Relaxed surfaces of TlSbSeS (P21/m)

Miller indices refer to the conventional cell with roughly a = 4.3 Å, b = 4.1 Å, c = 12.2 Å, beta = 85.0°. A slab's termination, or an adsorbate's site, needn't be the most stable one. Unless it was free, the lattice is the bulk crystal's, which may come from another functional.

A (001) slab (2 S, 2 Sb, 2 Se and 2 Tl atoms), relaxed in r2SCAN+rVV10:
8
Lattice="4.1078 0 0 0 4.2943 0 0 0 23.7358" pbc="T T F"
Se 3.081 3.861 7.163
Sb 1.027 2.094 7.391
S 1.027 1.861 9.749
Tl 3.081 3.997 10.525
Tl 1.027 1.381 13.211
S 3.081 3.516 13.986
Sb 3.081 3.284 16.345
Se 1.027 1.517 16.573

A (001) slab (2 S, 2 Sb, 2 Se and 2 Tl atoms), relaxed in r2SCAN+rVV10:
8
Lattice="4.1078 0 0 0 4.2943 0 0 0 24.3683" pbc="T T F"
Tl 1.027 1.343 7.209
S 3.081 3.521 7.953
Sb 3.081 3.309 10.317
Se 1.027 1.512 10.518
Se 3.081 2.783 13.851
Sb 1.027 0.986 14.052
S 1.027 0.773 16.416
Tl 3.081 2.951 17.159
